Relaxed structures: Hf2CN4

In Hf2CN4, every Hf atom was replaced by Ti or Zr. Each began in the structure of Hf2CN4, and the atoms and the lattice relaxed within its symmetry.

Hf2CN4 (P-3m1), relaxed in r2SCAN (VASP):
{"group": "P-3m1", "cell": {"a": 3.504, "c": 8.025}, "sites": [["C", "1a", 0, 0, 0], ["Hf", "2d", "1/3", "2/3", 0.3361], ["N", "2c", 0, 0, 0.153], ["N", "2d", "1/3", "2/3", 0.6055]]}

Hf2CN4 (P-3m1), relaxed in BEEF-vdW (VASP):
{"group": "P-3m1", "cell": {"a": 3.533, "c": 8.082}, "sites": [["C", "1a", 0, 0, 0], ["Hf", "2d", "1/3", "2/3", 0.3365], ["N", "2c", 0, 0, 0.1525], ["N", "2d", "1/3", "2/3", 0.6056]]}

Ti2CN4 (P-3m1), relaxed in BEEF-vdW (VASP):
{"group": "P-3m1", "cell": {"a": 3.331, "c": 7.845}, "sites": [["C", "1a", 0, 0, 0], ["N", "2c", 0, 0, 0.1568], ["N", "2d", "1/3", "2/3", 0.6034], ["Ti", "2d", "1/3", "2/3", 0.3392]]}

Zr2CN4 (P-3m1), relaxed in BEEF-vdW (VASP):
{"group": "P-3m1", "cell": {"a": 3.572, "c": 8.105}, "sites": [["C", "1a", 0, 0, 0], ["N", "2c", 0, 0, 0.1521], ["N", "2d", "1/3", "2/3", 0.6057], ["Zr", "2d", "1/3", "2/3", 0.3354]]}

Zr2CN4 (P-3m1), relaxed in LDA (GPAW):
{"group": "P-3m1", "cell": {"a": 3.491, "c": 7.928}, "sites": [["C", "1a", 0, 0, 0], ["N", "2c", 0, 0, 0.1546], ["N", "2d", "1/3", "2/3", 0.6052], ["Zr", "2d", "1/3", "2/3", 0.3348]]}

Ti2CN4 (P-3m1), held on the lattice of Hf2CN4, relaxed in r2SCAN (VASP):
{"group": "P-3m1", "cell": {"a": 3.504, "c": 8.025}, "sites": [["C", "1a", 0, 0, 0], ["N", "2c", 0, 0, 0.1546], ["N", "2d", "1/3", "2/3", 0.6009], ["Ti", "2d", "1/3", "2/3", 0.3471]]}

Ti2CN4 (P-3m1), held on the lattice of Hf2CN4, relaxed in PBEsol (VASP):
{"group": "P-3m1", "cell": {"a": 3.494, "c": 7.979}, "sites": [["C", "1a", 0, 0, 0], ["N", "2c", 0, 0, 0.1562], ["N", "2d", "1/3", "2/3", 0.6013], ["Ti", "2d", "1/3", "2/3", 0.3481]]}

Ti2CN4 (P-3m1), held on the lattice of Hf2CN4, relaxed in BEEF-vdW (VASP):
{"group": "P-3m1", "cell": {"a": 3.533, "c": 8.081}, "sites": [["C", "1a", 0, 0, 0], ["N", "2c", 0, 0, 0.1539], ["N", "2d", "1/3", "2/3", 0.6008], ["Ti", "2d", "1/3", "2/3", 0.3483]]}

Ti2CN4 (P-3m1), held on the lattice of Hf2CN4, relaxed in LDA (GPAW):
{"group": "P-3m1", "cell": {"a": 3.471, "c": 7.928}, "sites": [["C", "1a", 0, 0, 0], ["N", "2c", 0, 0, 0.1563], ["N", "2d", "1/3", "2/3", 0.6015], ["Ti", "2d", "1/3", "2/3", 0.3476]]}
